Relaxed crystal structures

Lu2ZrH2O4 (I4/mmm), relaxed in r2SCAN:
{"group": "I4/mmm", "cell": {"a": 3.681, "c": 15.527}, "sites": [["Lu", "4e", 0, 0, 0.3454], ["Zr", "2a", 0, 0, 0], ["O", "8g", 0, 0.5, 0.0811], ["H", "4d", 0, 0.5, 0.25]]}

LiLu2O2N (P-3m1), relaxed in r2SCAN:
{"group": "P-3m1", "cell": {"a": 3.303, "c": 7.703}, "sites": [["N", "1a", 0, 0, 0], ["Lu", "2d", "1/3", "2/3", 0.18], ["O", "2d", "1/3", "2/3", 0.6711], ["Li", "1b", 0, 0, 0.5]]}

LuAu2ScO4 (P2/m), relaxed in r2SCAN:
{"group": "P2/m", "cell": {"a": 5.788, "b": 3.343, "c": 6.375, "beta": 107.68}, "sites": [["Lu", "1a", 0, 0, 0], ["Sc", "1e", 0.5, 0.5, 0], ["Au", "1g", 0.5, 0, 0.5], ["Au", "1f", 0, 0.5, 0.5], ["O", "2m", 0.3996, 0, 0.1648], ["O", "2n", 0.8763, 0.5, 0.1652]]}

LuAg2ScO4 (P2/m), relaxed in r2SCAN:
{"group": "P2/m", "cell": {"a": 5.719, "b": 3.303, "c": 6.5, "beta": 107.04}, "sites": [["Lu", "1a", 0, 0, 0], ["Sc", "1e", 0.5, 0.5, 0], ["Ag", "1g", 0.5, 0, 0.5], ["Ag", "1f", 0, 0.5, 0.5], ["O", "2m", 0.3992, 0, 0.1663], ["O", "2n", 0.8774, 0.5, 0.1674]]}
